Relaxed crystal structures

MgFe(SO4)2 (C2/m), relaxed in r2SCAN+U:
{"group": "C2/m", "cell": {"a": 7.964, "b": 5.23, "c": 6.52, "beta": 91.14}, "sites": [["Fe", "2a", 0, 0, 0], ["Mg", "2c", 0, 0, 0.5], ["S", "4i", 0.3497, 0, 0.2532], ["O", "4i", 0.2522, 0, 0.0601], ["O", "4i", 0.2448, 0, 0.4332], ["O", "8j", 0.4593, 0.2327, 0.2582]]}

FeSO4 (P42/mmc), relaxed in r2SCAN+U:
{"group": "P4_2/mmc", "cell": {"a": 5.178, "c": 8.997}, "sites": [["Fe", "2c", 0, 0.5, 0], ["S", "2e", 0, 0, 0.25], ["O", "8o", 0, 0.2336, 0.1576]]}

FeSi(PO4)2 (C2/m), relaxed in r2SCAN+U:
{"group": "C2/m", "cell": {"a": 7.617, "b": 5.04, "c": 6.461, "beta": 92.41}, "sites": [["Fe", "2a", 0, 0, 0], ["Si", "2c", 0, 0, 0.5], ["P", "4i", 0.3451, 0, 0.278], ["O", "4i", 0.2544, 0, 0.0681], ["O", "4i", 0.2209, 0, 0.4569], ["O", "8j", 0.4646, 0.2517, 0.2993]]}

FeHf(PO4)2 (C2/m), relaxed in r2SCAN+U:
{"group": "C2/m", "cell": {"a": 8.121, "b": 5.365, "c": 6.682, "beta": 93.63}, "sites": [["Fe", "2a", 0, 0, 0], ["Hf", "2c", 0, 0, 0.5], ["P", "4i", 0.3447, 0, 0.2533], ["O", "4i", 0.2398, 0, 0.0603], ["O", "4i", 0.2413, 0, 0.4379], ["O", "8j", 0.4571, 0.2359, 0.2694]]}

FeS2O6F2 (P-1), relaxed in r2SCAN+U:
{"group": "P-1", "cell": {"a": 5.013, "b": 5.072, "c": 6.945, "alpha": 89.57, "beta": 89.68, "gamma": 60.49}, "sites": [["Fe", "1a", 0, 0, 0], ["S", "2i", 0.3343, 0.3346, 0.2282], ["O", "2i", 0.0763, 0.2956, 0.1785], ["O", "2i", 0.2997, 0.6274, 0.1799], ["O", "2i", 0.3693, 0.9204, 0.8201], ["F", "2i", 0.3336, 0.3312, 0.4525]]}

NaFeBO3 (P63/m), relaxed in r2SCAN+U:
{"group": "P6_3/m", "cell": {"a": 5.073, "c": 6.306}, "sites": [["Na", "2b", 0, 0, 0], ["B", "2c", "1/3", "2/3", 0.25], ["Fe", "2d", "2/3", "1/3", 0.25], ["O", "6h", 0.3195, 0.3881, 0.25]]}

LiFeBO3 (P63/m), relaxed in r2SCAN+U:
{"group": "P6_3/m", "cell": {"a": 4.931, "c": 5.59}, "sites": [["Li", "2b", 0, 0, 0], ["B", "2c", "1/3", "2/3", 0.25], ["Fe", "2d", "2/3", "1/3", 0.25], ["O", "6h", 0.2935, 0.3688, 0.25]]}
